Relaxed surfaces of VSi3Ru4 (Im-3m)

Miller indices refer to the conventional cell with roughly a = 5.9 Å. A slab's termination, or an adsorbate's site, needn't be the most stable one. Unless it was free, the lattice is the bulk crystal's, which may come from another functional.

A (110) slab (12 Ru, 9 Si and 3 V atoms, net moment 1.2 μB), relaxed in r2SCAN with the first 12 atoms held:
24
Lattice="5.0704 0 0 -1.6901 4.7804 0 0 0 24.9099" pbc="T T F"
Si 0 0 5.931
V 1.69 2.39 5.992
Ru 2.535 0 6.153
Ru -0.845 2.39 6.153
Ru 0.851 1.203 8.144
Si 3.386 1.191 8.062
Si -0.006 3.589 8.062
Ru 2.529 3.577 8.144
V 0 0 10.17
Ru 2.535 0 10.17
Ru -0.845 2.39 10.17
Si 1.69 2.39 10.17
Ru 0.846 1.196 12.224
Si 3.371 1.201 12.236
Si 0.009 3.579 12.236
Ru 2.534 3.584 12.224
Ru 2.535 0 14.245
Ru -0.845 2.39 14.245
Si 0 0 14.31
V 1.69 2.39 14.407
Ru 0.819 1.159 16.279
Ru 2.561 3.622 16.279
Si 3.345 1.22 16.418
Si 0.035 3.561 16.418

A (110) slab with H added as an adsorbate (1 H, 36 Ru, 27 Si and 9 V atoms, net moment 2.3 μB), relaxed in r2SCAN with the first 36 atoms held:
73
Lattice="-6.7605 4.7804 0 -1.6901 -9.5608 0 0 0 24.9099" pbc="T T F"
Si -1.654 -6.001 5.986
Si -5.106 -3.56 5.986
Si -3.345 -1.22 5.986
Si -6.796 1.22 5.986
Si -1.726 1.22 5.986
Si -5.035 3.56 5.986
Ru -4.199 -5.939 6.121
Ru -7.632 -3.622 6.121
Ru -2.561 -3.622 6.121
Ru -5.889 -1.158 6.121
Ru -0.819 -1.158 6.121
Ru -4.251 1.158 6.121
V -6.761 -2.39 7.994
V -1.69 -2.39 7.994
V -3.38 2.39 7.994
Si -3.38 -4.78 8.09
Si -5.07 0 8.09
Si 0 0 8.09
Ru -2.535 -7.171 8.155
Ru -5.915 -4.78 8.155
Ru -0.845 -4.78 8.155
Ru -4.225 -2.39 8.155
Ru -2.535 0 8.155
Ru -5.915 2.39 8.155
Ru -4.225 -5.976 10.17
Si -1.69 -5.976 10.17
Ru -7.606 -3.585 10.17
Si -5.07 -3.585 10.17
Ru -2.535 -3.585 10.17
Ru -5.915 -1.195 10.17
Si -3.38 -1.195 10.17
Ru -0.845 -1.195 10.17
Si -6.761 1.195 10.17
Ru -4.225 1.195 10.17
Si -1.69 1.195 10.17
Si -5.07 3.585 10.17
V -1.691 -9.559 12.239
Ru -2.534 -7.173 12.216
Ru -5.917 -4.777 12.226
V -3.376 -4.783 12.24
Si -6.765 -2.387 12.239
Ru -4.229 -2.39 12.226
Si -1.687 -2.389 12.236
Ru -7.603 0 12.216
V -5.072 0 12.239
Ru -2.535 -0.003 12.218
Ru -5.913 2.391 12.218
Si -3.38 2.387 12.236
Si -3.371 -8.363 14.347
Ru -4.224 -5.999 14.252
Si -1.699 -5.969 14.345
Ru -7.607 -3.565 14.266
Si -5.059 -3.593 14.324
Ru -2.512 -3.578 14.252
Ru -5.934 -1.201 14.266
Si -3.378 -1.188 14.328
Ru -0.845 -1.198 14.254
Si -6.76 1.186 14.346
Ru -4.222 1.196 14.254
Si -5.076 3.581 14.328
Ru -5.924 -4.776 16.225
Ru -4.232 -2.384 16.226
Ru -2.531 -0.003 16.241
Ru -5.911 2.388 16.24
Ru -2.538 -7.14 16.281
Ru -0.874 -4.786 16.279
Si -3.418 -4.755 16.43
V -6.702 -2.433 16.41
V -1.677 -2.391 16.423
V -3.375 2.378 16.424
Si -1.687 -9.537 16.469
Si -5.092 -0.011 16.469
H -1.214 -6.312 17.377
